Relaxed surfaces of Pt5Se3Bi (Pc)

Miller indices refer to the conventional cell with roughly a = 6.8 Å, b = 4.7 Å, c = 11.6 Å, beta = 102.2°. A slab's termination, or an adsorbate's site, needn't be the most stable one. Unless it was free, the lattice is the bulk crystal's, which may come from another functional.

A (001) slab (2 Bi, 10 Pt and 6 Se atoms), relaxed in r2SCAN with the first 6 atoms held:
18
Lattice="4.7179 0 0 0 6.733 0 0 0 24.0228" pbc="T T F"
Se 4.25 5.747 10.635
Bi 1.375 3.078 10.793
Pt 2.925 0.975 11.174
Pt 0.351 4.518 12.848
Se 3.734 2.456 13.186
Se 1.875 6.426 13.171
Pt 4.439 5.656 7.406
Se 2.909 0.788 7.536
Se 1.035 3.638 7.56
Pt 4.267 2.18 9.09
Pt 2.802 4.503 9.089
Pt 1.291 6.72 9.216
Pt 0.433 1.119 14.681
Pt 1.969 3.392 14.745
Pt 3.535 5.568 14.764
Se 0.491 4.617 16.284
Pt 1.792 6.661 16.5
Bi 3.493 2 16.599

A (10-2) slab (6 Bi, 30 Pt and 18 Se atoms), relaxed in r2SCAN with the first 18 atoms held:
54
Lattice="4.7179 0 0 0 15.8477 0 0 0 27.4766" pbc="T T F"
Se 4.25 6.003 12.004
Se 0.468 13.927 12.004
Pt 1.923 0.029 12.25
Pt 2.795 7.953 12.25
Se 3.734 1.767 12.646
Se 0.984 9.691 12.646
Pt 2.925 4.237 13.015
Pt 1.793 12.161 13.015
Pt 1.218 6.356 13.727
Pt 3.5 14.28 13.727
Pt 0.351 0.553 14.346
Pt 4.367 8.476 14.346
Bi 1.375 3.025 14.775
Bi 3.343 10.949 14.775
Pt 4.24 4.847 15.299
Pt 0.478 12.771 15.299
Se 2.843 6.902 15.473
Se 1.875 14.826 15.473
Se 0.34 2.859 7.291
Se 4.378 10.783 7.291
Pt 1.831 4.746 7.671
Pt 2.887 12.67 7.671
Se 3.588 6.46 7.873
Se 1.13 14.384 7.873
Pt 1.573 1.018 8.299
Pt 3.145 8.941 8.299
Pt 3.398 3.176 9.073
Pt 1.32 11.1 9.073
Pt 0.277 5.329 9.662
Pt 4.441 13.253 9.662
Bi 1.449 7.76 9.958
Bi 3.269 15.683 9.958
Pt 0.366 1.676 10.588
Pt 4.352 9.6 10.588
Se 1.789 3.728 10.81
Se 2.929 11.651 10.81
Se 4.157 1.242 16.702
Se 0.561 9.166 16.702
Pt 2.737 3.238 17.005
Pt 1.981 11.162 17.005
Se 0.981 4.985 17.47
Se 3.737 12.909 17.47
Pt 1.934 7.334 17.75
Pt 2.784 15.257 17.75
Pt 1.157 1.62 18.41
Pt 3.561 9.543 18.41
Pt 4.281 3.748 19.074
Pt 0.437 11.671 19.074
Pt 4.152 0.168 19.819
Bi 3.374 6.242 19.839
Pt 0.566 8.092 19.819
Bi 1.344 14.166 19.839
Se 2.752 2.2 20.211
Se 1.966 10.124 20.211

A (10-3) slab (6 Bi, 30 Pt and 18 Se atoms), relaxed in r2SCAN with the first 23 atoms held:
54
Lattice="4.7179 0 0 0 21.1415 0 0 0 26.9886" pbc="T T F"
Pt 2.925 17.574 11.395
Pt 2.795 0.225 11.488
Pt 0.351 13.684 11.86
Pt 0.478 9.933 11.968
Se 0.984 1.829 12.267
Se 0.468 6.1 12.598
Se 1.875 11.896 12.601
Pt 1.218 19.478 12.567
Bi 1.375 15.996 12.836
Pt 1.793 4.152 13.184
Pt 1.923 7.944 13.278
Pt 4.367 0.262 13.649
Pt 4.24 17.653 13.758
Se 3.734 9.548 14.056
Pt 3.5 6.056 14.356
Se 4.25 13.819 14.387
Se 2.843 19.615 14.391
Bi 3.343 2.574 14.625
Pt 2.925 11.871 14.974
Pt 2.795 15.663 15.067
Pt 0.351 7.981 15.438
Pt 0.478 4.23 15.547
Se 0.984 17.267 15.845
Se 4.408 4.204 7.3
Pt 3.061 2.324 8.105
Pt 2.882 5.904 8.119
Se 1.114 7.499 8.683
Se 0.432 11.853 8.999
Bi 1.367 0.511 9.087
Pt 1.287 4.083 9.161
Pt 1.617 9.808 9.592
Pt 1.929 13.593 9.813
Pt 4.427 6.001 10.192
Pt 4.361 2.197 10.295
Se 3.62 15.239 10.423
Pt 3.51 11.743 10.819
Se 4.258 19.532 10.78
Se 2.935 4.169 10.949
Bi 3.291 8.31 11.016
Se 0.537 0.304 16.038
Pt 1.258 13.799 16.12
Se 1.86 6.209 16.185
Bi 1.395 10.261 16.658
Pt 1.958 19.492 16.682
Pt 1.953 2.164 16.78
Pt 4.26 12.076 17.182
Pt 4.314 15.696 17.196
Se 3.723 3.702 17.692
Pt 3.55 0.242 17.78
Se 2.821 13.938 18.026
Bi 3.314 17.937 18.493
Pt 0.385 2.067 18.824
Pt 0.616 19.619 18.893
Se 1.958 0.39 19.665

A (30-4) slab (12 Bi, 60 Pt and 36 Se atoms), relaxed in r2SCAN with the first 54 atoms held:
108
Lattice="4.7179 0 0 0 39.2272 0 0 0 29.7847" pbc="T T F"
Se 2.843 12.883 12.579
Se 1.875 32.496 12.579
Pt 1.793 2.014 12.773
Bi 1.375 8.953 12.847
Pt 2.925 21.628 12.773
Bi 3.343 28.566 12.847
Pt 3.5 4.243 12.948
Pt 4.24 10.847 12.911
Pt 1.218 23.857 12.948
Pt 0.478 30.461 12.911
Pt 0.351 6.45 13.032
Se 3.734 19.142 13.016
Pt 4.367 26.063 13.032
Se 0.984 38.755 13.016
Pt 1.923 17.36 13.055
Pt 2.795 36.973 13.055
Se 0.468 15.409 13.291
Se 4.25 35.022 13.291
Se 1.875 5.197 14.508
Se 2.843 24.811 14.508
Pt 1.793 13.942 14.702
Pt 2.925 33.556 14.702
Bi 3.343 1.267 14.775
Pt 0.478 3.162 14.84
Bi 1.375 20.881 14.775
Pt 4.24 22.775 14.84
Se 0.984 11.456 14.945
Pt 3.5 16.171 14.876
Se 3.734 31.07 14.945
Pt 1.218 35.785 14.876
Pt 2.795 9.674 14.984
Pt 0.351 18.378 14.961
Pt 1.923 29.288 14.984
Pt 4.367 37.992 14.961
Se 4.25 7.723 15.22
Se 0.468 27.337 15.22
Se 1.875 17.125 16.436
Se 2.843 36.739 16.436
Pt 2.925 6.257 16.63
Pt 1.793 25.871 16.63
Bi 3.343 13.195 16.704
Bi 1.375 32.809 16.704
Pt 1.218 8.486 16.805
Pt 0.478 15.09 16.769
Pt 3.5 28.099 16.805
Pt 4.24 34.703 16.769
Pt 1.923 1.989 16.912
Se 3.734 3.771 16.874
Pt 4.367 10.692 16.89
Pt 2.795 21.602 16.912
Se 0.984 23.384 16.874
Pt 0.351 30.306 16.89
Se 0.468 0.038 17.149
Se 4.25 19.651 17.149
Se 1.136 2.643 7.405
Pt 3.015 1.116 7.55
Se 4.504 38.398 7.573
Pt 3.128 36.997 9.025
Se 3.697 34.466 9.119
Pt 1.421 39.147 9.226
Se 1.116 14.649 9.341
Pt 4.514 2.144 9.364
Se 4.365 11.082 9.42
Pt 2.944 13.079 9.43
Se 0.467 30.816 9.434
Pt 1.929 32.766 9.355
Se 2.949 0.966 10.815
Pt 3.002 9.671 10.9
Pt 1.663 29.257 10.885
Bi 1.44 36.229 10.872
Se 3.663 7.171 11.039
Pt 1.304 11.833 11.037
Se 1.102 26.767 11.057
Pt 3.512 31.553 11.064
Pt 0.341 33.793 11.142
Pt 4.353 38.155 11.092
Pt 1.934 5.465 11.203
Pt 2.818 25.034 11.24
Se 0.466 3.513 11.294
Pt 4.464 14.104 11.261
Se 4.276 23.086 11.314
Se 2.861 9.392 18.408
Se 1.889 29.083 18.403
Pt 1.996 37.872 18.385
Pt 2.787 18.158 18.527
Pt 0.505 27.019 18.542
Pt 4.275 7.354 18.564
Pt 1.201 20.441 18.717
Pt 3.62 0.959 18.764
Pt 0.462 3.117 18.775
Pt 2.041 14.051 18.81
Se 3.793 15.844 18.82
Pt 4.278 22.65 18.784
Bi 1.547 5.642 18.942
Bi 3.257 25.258 18.907
Se 0.584 12.062 18.97
Se 2.106 2.147 20.326
Pt 2.05 10.66 20.287
Se 2.747 21.498 20.315
Pt 0.939 0.001 20.402
Pt 4.097 19.403 20.409
Pt 3.728 12.946 20.609
Pt 0.545 15.13 20.688
Bi 3.343 37.89 20.717
Bi 1.421 17.732 20.857
Se 2.21 14.116 22.183
Pt 0.991 12.007 22.295
Bi 3.39 10.657 22.609
